Relaxed structures: Fm-3m Pt(110) on Fm-3m PtSn2(110)

8 cells of Pt(110) on 3 of PtSn2(110), with [001] along [1-1-2]; the film is strained by +0.4% and +0.4% in the plane and −0.3% along its normal. The learned potential PET-MAD placed the film on the substrate, for up to three pairs of terminations. DFT then relaxed up to 6 Å on each side of the interface, with the rest of the substrate held and the rest of the film rigid, and the same atoms of each slab alone.

The interface (Pt90Sn36), relaxed in r2SCAN+rVV10:
126
Lattice="4.5643 6.4549 0 -9.1287 6.4549 0 0 0 38.4" pbc="T T F"
Sn -0.003 1.588 6.969
Sn -4.569 4.866 6.981
Sn -0.004 4.866 6.981
Sn -4.567 8.043 6.969
Sn -0.003 8.043 6.969
Sn -4.569 11.321 6.981
Pt -2.286 3.232 7.237
Pt 2.278 3.232 7.237
Pt -2.286 9.687 7.237
Sn -6.847 4.865 9.333
Sn -2.283 4.865 9.333
Sn 2.282 4.865 9.333
Sn -6.847 8.048 9.331
Sn -2.283 8.048 9.331
Sn 2.281 8.048 9.331
Pt 0 0.002 9.412
Pt -4.565 6.457 9.412
Pt 0 6.457 9.412
Sn 0 1.614 11.627
Pt -2.282 3.228 11.627
Pt 2.282 3.227 11.627
Sn -4.564 4.841 11.627
Sn 0 4.841 11.627
Sn -4.564 8.069 11.627
Sn 0 8.069 11.627
Pt -2.282 9.682 11.627
Sn -4.564 11.296 11.627
Pt 0 0 13.909
Sn -2.282 1.614 13.909
Sn -6.847 4.841 13.909
Sn -2.282 4.841 13.909
Sn 2.282 4.841 13.909
Pt -4.564 6.455 13.909
Pt 0 6.455 13.909
Sn -6.846 8.069 13.909
Sn -2.282 8.069 13.909
Sn -0.012 4.739 16.021
Pt -2.288 3.246 16.074
Pt -6.871 9.601 16.133
Sn 0.07 8.102 16.154
Pt -2.305 9.691 16.15
Sn -4.591 7.996 16.254
Sn -4.585 11.339 16.26
Sn -4.596 4.808 16.353
Sn -0.066 1.603 16.475
Pt -0.124 6.321 18.133
Sn 2.096 4.678 18.319
Sn -2.196 8.067 18.301
Sn -1.972 4.472 18.546
Pt -4.199 6.339 18.454
Pt 4.083 6.452 18.517
Sn -6.032 8.17 19.183
Sn -3.155 11.069 19.158
Sn 1.555 7.929 19.312
Pt -0.882 2.534 20.205
Pt -3.553 3.921 20.488
Pt -5.743 5.553 20.531
Pt -8.002 7.211 20.539
Pt -3.522 8.722 20.45
Pt -5.679 10.515 20.467
Pt 1.066 5.549 20.6
Pt -1.174 7.169 20.604
Pt 1.125 3.165 21.911
Pt -1.217 4.718 21.871
Pt -3.481 6.346 21.886
Pt 3.396 6.455 21.871
Pt -1.221 9.599 21.903
Pt -5.747 8.013 21.972
Pt 1.092 8.024 21.964
Pt -3.468 11.222 21.964
Pt -1.188 2.368 23.256
Pt -3.482 3.96 23.302
Pt -5.753 5.573 23.316
Pt 1.079 5.582 23.305
Pt -8.048 7.193 23.32
Pt -1.218 7.168 23.313
Pt -3.479 8.792 23.301
Pt -5.748 10.444 23.306
Pt 1.08 3.164 24.673
Pt -1.205 4.762 24.675
Pt -3.485 6.382 24.674
Pt 3.361 6.398 24.657
Pt -5.769 8.005 24.701
Pt 1.088 8.001 24.695
Pt -1.198 9.604 24.677
Pt -3.476 11.224 24.702
Pt -1.202 2.353 26.071
Pt -3.484 3.967 26.071
Pt -5.766 5.581 26.071
Pt 1.08 5.581 26.071
Pt -8.049 7.194 26.071
Pt -1.202 7.194 26.071
Pt -3.484 8.808 26.071
Pt -5.766 10.422 26.071
Pt 1.082 3.161 27.426
Pt -1.2 4.774 27.426
Pt -3.482 6.388 27.426
Pt 3.364 6.388 27.426
Pt -5.764 8.002 27.426
Pt 1.082 8.002 27.426
Pt -1.2 9.616 27.426
Pt -3.482 11.229 27.426
Pt -1.197 2.355 28.8
Pt -3.479 3.969 28.8
Pt -5.761 5.583 28.8
Pt 1.085 5.583 28.8
Pt -8.043 7.197 28.8
Pt -1.197 7.197 28.8
Pt -3.479 8.81 28.8
Pt -5.761 10.424 28.8
Pt 1.09 3.163 30.301
Pt -1.192 4.777 30.301
Pt -3.474 6.391 30.301
Pt 3.372 6.391 30.301
Pt -5.756 8.005 30.301
Pt 1.09 8.005 30.301
Pt -1.192 9.618 30.301
Pt -3.474 11.232 30.301
Pt -1.189 2.357 31.463
Pt -3.471 3.971 31.463
Pt -5.753 5.584 31.463
Pt 1.093 5.584 31.463
Pt -8.036 7.198 31.463
Pt -1.189 7.198 31.463
Pt -3.471 8.812 31.463
Pt -5.753 10.426 31.463

The strained slab of Fm-3m Pt(110) alone (Pt72), relaxed in r2SCAN+rVV10:
72
Lattice="4.5643 6.4549 0 -9.1287 6.4549 0 0 0 24" pbc="T T F"
Pt -1.2 2.353 6.635
Pt -3.482 3.967 6.635
Pt -5.764 5.58 6.635
Pt 1.083 5.58 6.635
Pt -8.046 7.194 6.635
Pt -1.2 7.194 6.635
Pt -3.482 8.808 6.635
Pt -5.764 10.421 6.635
Pt 1.079 3.16 7.79
Pt -1.203 4.774 7.79
Pt -3.485 6.387 7.79
Pt 3.361 6.387 7.79
Pt -5.767 8.001 7.79
Pt 1.079 8.001 7.789
Pt -1.203 9.615 7.79
Pt -3.485 11.228 7.79
Pt -1.211 2.353 9.288
Pt -3.493 3.967 9.288
Pt -5.775 5.58 9.288
Pt 1.072 5.581 9.288
Pt -8.057 7.194 9.288
Pt -1.21 7.194 9.288
Pt -3.493 8.808 9.288
Pt -5.775 10.422 9.288
Pt 1.069 3.16 10.624
Pt -1.213 4.773 10.624
Pt -3.495 6.387 10.624
Pt 3.351 6.387 10.624
Pt -5.777 8.001 10.624
Pt 1.069 8.001 10.624
Pt -1.213 9.615 10.624
Pt -3.495 11.228 10.624
Pt -1.214 2.352 12.008
Pt -3.496 3.966 12.008
Pt -5.778 5.58 12.008
Pt 1.068 5.58 12.008
Pt -8.06 7.193 12.008
Pt -1.214 7.193 12.008
Pt -3.496 8.807 12.008
Pt -5.778 10.421 12.008
Pt 1.07 3.16 13.363
Pt -1.212 4.773 13.363
Pt -3.494 6.387 13.363
Pt 3.352 6.387 13.363
Pt -5.776 8.001 13.363
Pt 1.07 8.001 13.363
Pt -1.212 9.614 13.363
Pt -3.494 11.228 13.363
Pt -1.209 2.354 14.737
Pt -3.491 3.968 14.737
Pt -5.773 5.582 14.737
Pt 1.073 5.582 14.737
Pt -8.055 7.196 14.737
Pt -1.209 7.196 14.737
Pt -3.491 8.809 14.737
Pt -5.773 10.423 14.737
Pt 1.078 3.162 16.238
Pt -1.204 4.776 16.238
Pt -3.486 6.39 16.238
Pt 3.36 6.39 16.238
Pt -5.768 8.004 16.238
Pt 1.078 8.004 16.238
Pt -1.204 9.617 16.238
Pt -3.486 11.231 16.238
Pt -1.201 2.356 17.4
Pt -3.483 3.97 17.4
Pt -5.765 5.583 17.4
Pt 1.081 5.583 17.4
Pt -8.047 7.197 17.4
Pt -1.201 7.197 17.4
Pt -3.483 8.811 17.4
Pt -5.765 10.425 17.4
